Relaxed structures from a DFT study of Co(CH3N(CH3)CH2CHN(CH3)CH3) adsorbed on Al/Co-terminated CoAl(110)

They can include metastable forms and reference structures, such as a clean host or a free molecule. Learned potentials proposed many of the starting structures, and made any amorphous part.

A slab (Al32C6Co33H15N2, net moment 2.5 μB), relaxed in rev-vdW-DF2 with the first 32 atoms held:
88
Lattice="9.8332 0 0 -3.2777 9.2708 0 0 0 25" pbc="T T F"
Al 0 0 6
Co 2.458 0 6
Al 4.917 0 6
Co 7.375 0 6
Co -0.819 2.318 6
Al 1.639 2.318 6
Co 4.097 2.318 6
Al 6.555 2.318 6
Al -1.639 4.635 6
Co 0.819 4.635 6
Al 3.278 4.635 6
Co 5.736 4.635 6
Co -2.458 6.953 6
Al 0 6.953 6
Co 2.458 6.953 6
Al 4.917 6.953 6
Co 0.819 1.159 8.007
Al 3.278 1.159 8.007
Co 5.736 1.159 8.007
Al 8.194 1.159 8.007
Al 0 3.477 8.007
Co 2.458 3.477 8.007
Al 4.917 3.477 8.007
Co 7.375 3.477 8.007
Co -0.819 5.794 8.007
Al 1.639 5.794 8.007
Co 4.097 5.794 8.007
Al 6.555 5.794 8.007
Al -1.639 8.112 8.007
Co 0.819 8.112 8.007
Al 3.278 8.112 8.007
Co 5.736 8.112 8.007
Co 2.467 0.002 10.002
Al 4.923 0.01 10.006
Co -0.818 2.316 9.986
Al 1.644 2.329 10.005
Co 4.102 2.316 9.995
Al 6.554 2.318 10.016
Co 0.804 4.646 10.006
Al 3.27 4.631 10.02
Co 5.727 4.631 9.985
Al 8.181 4.616 9.994
Co -2.46 6.956 10.019
Al 0.006 6.959 10.007
Co 2.454 6.955 10.001
Co 4.116 9.259 10.005
Al 4.924 6.959 10.056
Al 6.551 9.266 10.059
Co 0.845 1.228 11.933
Co 5.745 1.15 11.94
Co 7.374 3.477 11.943
Co 4.079 5.763 11.945
Co 2.45 3.468 11.951
Co -0.837 5.785 11.95
Co 0.823 8.11 11.984
Al 3.291 1.175 12.148
Al 8.197 1.187 12.07
Al -0.001 3.492 12.142
Al 4.912 3.46 12.148
Al 6.532 5.76 12.055
Al 3.262 8.101 12.063
Al -1.674 8.187 12.071
Al 1.652 5.768 12.176
Co 5.732 8.111 12.161
Co -0.261 7.062 13.673
H 0.361 0.651 14.63
N 5.88 8.06 14.558
H 6.76 6.164 14.733
H 4.407 6.532 14.652
H 3.771 8.201 14.696
H 8.434 0.753 14.826
C 4.579 7.544 15.047
C -1.483 7.619 15.037
C 9.322 0.161 15.087
H -1.409 4.911 15.24
C 6.909 7.168 15.163
H -1.321 8.666 15.324
N -0.466 6.77 15.6
C -0.784 5.393 16.002
H 0.797 8.394 16.046
H 0.157 4.829 16.071
H 9.425 0.14 16.193
H 4.568 7.524 16.158
H 6.673 7.095 16.253
H 1.45 6.785 16.462
C 0.544 7.407 16.454
H -1.294 5.377 16.983
H 0.167 7.519 17.488

A slab (Al32C6Co33H15N2, net moment 2.6 μB), relaxed in rev-vdW-DF2 with the first 32 atoms held:
88
Lattice="9.8332 0 0 -3.2777 9.2708 0 0 0 25" pbc="T T F"
Al 0 0 6
Co 2.458 0 6
Al 4.917 0 6
Co 7.375 0 6
Co -0.819 2.318 6
Al 1.639 2.318 6
Co 4.097 2.318 6
Al 6.555 2.318 6
Al -1.639 4.635 6
Co 0.819 4.635 6
Al 3.278 4.635 6
Co 5.736 4.635 6
Co -2.458 6.953 6
Al 0 6.953 6
Co 2.458 6.953 6
Al 4.917 6.953 6
Co 0.819 1.159 8.007
Al 3.278 1.159 8.007
Co 5.736 1.159 8.007
Al 8.194 1.159 8.007
Al 0 3.477 8.007
Co 2.458 3.477 8.007
Al 4.917 3.477 8.007
Co 7.375 3.477 8.007
Co -0.819 5.794 8.007
Al 1.639 5.794 8.007
Co 4.097 5.794 8.007
Al 6.555 5.794 8.007
Al -1.639 8.112 8.007
Co 0.819 8.112 8.007
Al 3.278 8.112 8.007
Co 5.736 8.112 8.007
Co 2.448 0.009 10.002
Al 4.92 0 10.009
Al 9.831 0.004 10.011
Co -0.809 2.312 10.018
Al 1.648 2.331 10.002
Co 4.096 2.321 9.994
Al 6.559 2.314 10.02
Al -1.639 4.636 10.015
Co 0.819 4.634 9.997
Al 3.277 4.637 10.019
Co 5.737 4.63 9.994
Al 4.9 6.935 9.991
Al 0.001 6.954 10.018
Co 2.464 6.962 10.007
Co 7.363 6.961 10.01
Co 4.099 9.252 10.032
Co 5.725 1.141 11.929
Co 2.454 3.471 11.944
Co 7.376 3.488 11.944
Co -0.817 5.785 11.942
Co 4.099 5.818 11.934
Co 0.86 8.117 11.928
Co 5.717 8.073 11.949
Co 0.828 1.172 11.973
Al 3.285 1.152 12.124
Al 8.15 1.185 12.147
Al -0.006 3.488 12.15
Al 4.915 3.48 12.129
Al 1.647 5.797 12.101
Al 6.565 5.78 12.127
Al -1.577 8.092 12.142
Al 3.285 8.126 12.471
Co 6.484 9.215 13.665
H 1.349 7.207 14.776
H 4.887 0.266 14.886
H 6.475 1.04 14.878
N 3.215 8.185 14.872
H 2.75 6.124 14.988
H 4.92 7.015 15.081
H 6.952 6.737 15.247
C 5.905 0.198 15.295
C 2.318 7.091 15.287
C 5.517 9.083 15.316
C 4.533 7.952 15.507
N -2.921 8.835 15.547
H 8.478 0.773 15.742
H -1.341 7.476 15.708
H 2.174 0.542 15.947
H 0.754 1.612 15.852
C -2.424 7.497 15.891
C 1.111 0.638 16.209
H 5.871 0.267 16.402
H 2.165 7.104 16.384
H 4.362 7.788 16.599
H 7.207 7.267 16.953
H 0.991 0.574 17.307

A slab (Al32C6Co33H15N2, net moment 3.9 μB), relaxed in rev-vdW-DF2 with the first 32 atoms held:
88
Lattice="9.8332 0 0 -3.2777 9.2708 0 0 0 25" pbc="T T F"
Al 0 0 6
Co 2.458 0 6
Al 4.917 0 6
Co 7.375 0 6
Co -0.819 2.318 6
Al 1.639 2.318 6
Co 4.097 2.318 6
Al 6.555 2.318 6
Al -1.639 4.635 6
Co 0.819 4.635 6
Al 3.278 4.635 6
Co 5.736 4.635 6
Co -2.458 6.953 6
Al 0 6.953 6
Co 2.458 6.953 6
Al 4.917 6.953 6
Co 0.819 1.159 8.007
Al 3.278 1.159 8.007
Co 5.736 1.159 8.007
Al 8.194 1.159 8.007
Al 0 3.477 8.007
Co 2.458 3.477 8.007
Al 4.917 3.477 8.007
Co 7.375 3.477 8.007
Co -0.819 5.794 8.007
Al 1.639 5.794 8.007
Co 4.097 5.794 8.007
Al 6.555 5.794 8.007
Al -1.639 8.112 8.007
Co 0.819 8.112 8.007
Al 3.278 8.112 8.007
Co 5.736 8.112 8.007
Al 0 0.003 10.016
Co 7.365 0.007 10.003
Al 1.637 2.314 10.02
Co 4.104 2.309 10.008
Al 6.554 2.317 10.021
Co 9.002 2.329 10.008
Al -1.628 4.648 10.006
Co 0.823 4.634 9.998
Al 3.279 4.632 10.026
Co 5.744 4.633 10.008
Co 2.463 6.947 9.998
Co -2.452 6.958 9.99
Al 0.002 6.952 10.022
Al 4.92 6.955 10.022
Co -0.82 9.265 9.994
Al 1.632 9.258 10.008
Co 0.817 1.151 11.946
Co -0.817 5.788 11.946
Co 0.827 8.111 11.948
Co 5.748 8.122 11.942
Co 5.726 1.146 12.005
Co 2.449 3.462 11.954
Co 7.381 3.491 12.001
Co 4.1 5.8 11.97
Al 3.259 1.141 12.122
Al 8.22 1.143 12.135
Al 0.008 3.467 12.141
Al 4.895 3.488 12.101
Al 1.633 5.792 12.119
Al 6.568 5.82 12.095
Al 3.287 8.108 12.113
Al -1.632 8.111 12.152
Co 6.492 2.405 13.755
H 4.255 5.491 14.105
H 2.983 3.287 14.384
H 4.737 8.894 15.011
H -0.543 1.624 15.235
C 4.439 5.389 15.223
H 2.977 8.904 15.297
C 5.796 3.381 15.428
N 7.206 1.502 15.512
C 3.316 3.274 15.455
H 6.596 4.134 15.511
H 5.358 5.944 15.456
C 7.216 0.039 15.644
N 4.554 4.011 15.614
H 3.575 5.854 15.723
H 3.424 2.226 15.756
H 8.53 3.144 15.76
C 8.518 2.054 15.89
H 2.523 3.747 16.055
H 5.238 1.445 16.232
C 6.088 2.142 16.25
H 4.112 9.014 16.698
H 8.748 1.81 16.946
H 6.343 2.331 17.318

A slab (Al32C6Co33H15N2, net moment 2.4 μB), relaxed in rev-vdW-DF2 with the first 32 atoms held:
88
Lattice="9.8332 0 0 -3.2777 9.2708 0 0 0 25" pbc="T T F"
Al 0 0 6
Co 2.458 0 6
Al 4.917 0 6
Co 7.375 0 6
Co -0.819 2.318 6
Al 1.639 2.318 6
Co 4.097 2.318 6
Al 6.555 2.318 6
Al -1.639 4.635 6
Co 0.819 4.635 6
Al 3.278 4.635 6
Co 5.736 4.635 6
Co -2.458 6.953 6
Al 0 6.953 6
Co 2.458 6.953 6
Al 4.917 6.953 6
Co 0.819 1.159 8.007
Al 3.278 1.159 8.007
Co 5.736 1.159 8.007
Al 8.194 1.159 8.007
Al 0 3.477 8.007
Co 2.458 3.477 8.007
Al 4.917 3.477 8.007
Co 7.375 3.477 8.007
Co -0.819 5.794 8.007
Al 1.639 5.794 8.007
Co 4.097 5.794 8.007
Al 6.555 5.794 8.007
Al -1.639 8.112 8.007
Co 0.819 8.112 8.007
Al 3.278 8.112 8.007
Co 5.736 8.112 8.007
Al 0.012 0.016 9.994
Co 7.37 0.002 10.011
Co -0.819 2.326 9.985
Al 1.638 2.318 10.017
Co 4.115 2.305 10.008
Al -1.638 4.644 10.019
Co 0.821 4.632 9.995
Al 3.272 4.624 9.998
Co 5.734 4.639 9.999
Al -0.008 6.946 10.011
Co 2.461 6.945 10
Al 4.917 6.948 10.012
Co 7.36 6.965 10.011
Co -0.818 9.267 9.988
Al 4.919 0.007 10.058
Al 6.551 2.311 10.057
Co 0.815 1.151 11.941
Co 2.476 3.48 11.935
Co 7.403 3.504 11.945
Co 0.777 8.073 11.943
Co -0.821 5.798 11.954
Co 4.085 5.779 11.973
Co 5.749 8.125 11.961
Al 3.249 1.143 12.062
Al 8.216 1.178 12.051
Al 0.021 3.482 12.139
Al 4.933 3.501 12.079
Al 1.624 5.784 12.14
Al 3.216 8.129 12.056
Co 5.733 1.169 12.16
Al 6.569 5.787 12.184
Al -1.644 8.103 12.156
Co 4.694 7.149 13.678
N 5.806 1.057 14.577
H 7.83 1.722 14.747
H 4.276 2.53 14.661
H 6.612 2.999 14.732
H 1.92 8.333 14.716
H 3.701 0.842 14.757
C 4.074 8.358 15.033
C 4.495 1.535 15.072
C 6.827 1.987 15.103
C 2.698 8.971 15.173
H 2.385 6.27 15.264
H 4.891 9.045 15.287
N 4.316 7.061 15.613
C 3.18 6.223 16.018
H 3.521 5.181 16.085
H 6.31 7.517 16.111
H 4.503 1.59 16.181
H 6.816 1.984 16.214
H 2.467 9.061 16.262
C 5.471 6.932 16.509
H 5.771 5.876 16.559
H 2.787 6.544 17.002
H 5.221 7.291 17.526

A slab (Al32C6Co33H15N2), relaxed in rev-vdW-DF2 with the first 32 atoms held:
88
Lattice="9.8332 0 0 -3.2777 9.2708 0 0 0 25" pbc="T T F"
Al 0 0 6
Co 2.458 0 6
Al 4.917 0 6
Co 7.375 0 6
Co -0.819 2.318 6
Al 1.639 2.318 6
Co 4.097 2.318 6
Al 6.555 2.318 6
Al -1.639 4.635 6
Co 0.819 4.635 6
Al 3.278 4.635 6
Co 5.736 4.635 6
Co -2.458 6.953 6
Al 0 6.953 6
Co 2.458 6.953 6
Al 4.917 6.953 6
Co 0.819 1.159 8.007
Al 3.278 1.159 8.007
Co 5.736 1.159 8.007
Al 8.194 1.159 8.007
Al 0 3.477 8.007
Co 2.458 3.477 8.007
Al 4.917 3.477 8.007
Co 7.375 3.477 8.007
Co -0.819 5.794 8.007
Al 1.639 5.794 8.007
Co 4.097 5.794 8.007
Al 6.555 5.794 8.007
Al -1.639 8.112 8.007
Co 0.819 8.112 8.007
Al 3.278 8.112 8.007
Co 5.736 8.112 8.007
Co 2.46 0.004 9.978
Al 4.91 0 9.999
Al 9.831 0.002 10.019
Co -0.821 2.322 9.986
Al 1.642 2.322 10.014
Co 4.092 2.321 9.993
Al 6.549 2.314 10.023
Co 0.803 4.648 10.005
Al 3.28 4.636 10.016
Co 5.74 4.628 9.998
Co -2.445 6.944 10.012
Co 2.458 6.957 9.982
Al 4.916 6.954 10.026
Co 4.093 9.264 9.99
Al -1.637 4.644 10.067
Al -0.008 6.951 10.062
Co 5.676 1.135 11.931
Co 2.453 3.495 11.941
Co 0.843 8.162 11.943
Co 0.83 1.171 11.959
Co 7.332 3.464 11.965
Al 1.652 5.826 12.049
Co 4.086 5.792 11.95
Co 5.745 8.118 11.959
Al 8.104 1.126 12.077
Al -0.006 3.527 12.076
Al 4.892 3.466 12.139
Al 6.515 5.793 12.077
Al 3.279 8.103 12.141
Al -1.625 8.162 12.062
Al 3.251 1.174 12.151
Co -0.847 5.819 12.174
Co -0.307 1.913 13.72
N -0.821 5.713 14.523
H 7.489 4.276 14.576
H 1.242 5.197 14.692
H 7.122 6.689 14.698
H 0.878 6.94 14.736
H -1.293 7.777 14.656
H 6.76 2.334 14.877
C -1.672 6.816 15.033
C -0.501 3.243 15.082
C -1.396 4.463 15.105
C 0.534 5.95 15.066
N 8.755 1.994 15.505
H 0.463 3.41 15.584
H 7.055 0.785 15.68
C 7.303 1.855 15.7
H -1.646 6.831 16.143
H -1.637 4.686 16.173
H 0.516 5.917 16.176
H 0.759 1.301 16.271
H 9.229 0.153 16.4
C -0.314 1.21 16.485
H 6.997 2.287 16.671
H -0.516 1.565 17.514
